Relaxed structures from a DFT study of these cases:
- solid C4H14N2Si2 (SMILES CN(C)N1[SiH2]CC[SiH2]1); molecular crystal, 4 formula units per primitive cell
- gaseous C4H14N2Si2 (SMILES CN(C)N1[SiH2]CC[SiH2]1); 4 formula units per primitive cell

They can include metastable forms, forms that only their symmetry keeps from distorting, and reference structures, such as a clean host or a free molecule. Many lattices were held, and may come from another functional.

The crystal (C4H14N2Si2), relaxed in rev-vdW-DF2 with the lattice free:
{"group": "P2_1/c", "cell": {"a": 9.952, "b": 8.507, "c": 9.773, "beta": 95.25}, "sites": [["C", "4e", 0.1739, 0.0185, 0.3587], ["C", "4e", 0.2, 0.5747, 0.4723], ["C", "4e", 0.2998, 0.5765, 0.2568], ["C", "4e", 0.33, 0.0355, 0.3719], ["H", "4e", 0.0306, 0.7495, 0.1471], ["H", "4e", 0.071, 0.2211, 0.1385], ["H", "4e", 0.1229, 0.5181, 0.5291], ["H", "4e", 0.1374, 0.5015, 0.9609], ["H", "4e", 0.1399, 0.5828, 0.7944], ["H", "4e", 0.1755, 0.7003, 0.4595], ["H", "4e", 0.2716, 0.7005, 0.2391], ["H", "4e", 0.2997, 0.5642, 0.5337], ["H", "4e", 0.3001, 0.5164, 0.1573], ["H", "4e", 0.3686, 0.0187, 0.2704], ["H", "4e", 0.3795, 0.5549, 0.9402], ["H", "4e", 0.394, 0.239, 0.0821], ["H", "4e", 0.4037, 0.5729, 0.3096], ["H", "4e", 0.4984, 0.6984, 0.6254], ["N", "4e", 0.201, 0.5017, 0.3373], ["N", "4e", 0.2284, 0.1642, 0.8522], ["Si", "4e", 0.0974, 0.2099, 0.2918], ["Si", "4e", 0.3742, 0.2434, 0.4283]]}

A free molecule (4 C, 14 H, 2 N and 2 Si atoms), relaxed in rev-vdW-DF2:
22
pbc="F F F"
H 1.273 -0.678 2.369
H 1.317 -2.453 2.108
H -0.255 -1.604 2.187
H 2.704 -0.391 0.272
H 2.114 -1.182 -1.228
H 2.714 -2.181 0.13
H -1.289 1.44 -2.414
H -2.913 1.254 -1.737
H -2.158 1.988 0.5
H -1.399 3.134 -0.614
H -0.908 -1.424 -2.242
H -2.409 -1.38 -0.346
H 0.412 1.738 1.811
H 1.407 2.079 -0.356
N 0.8 -1.374 0.393
N 0.012 -0.241 -0.013
C 0.785 -1.527 1.842
C 2.155 -1.271 -0.134
C -1.841 1.152 -1.502
C -1.423 2.072 -0.32
Si -1.334 -0.614 -1.058
Si 0.235 1.463 0.351
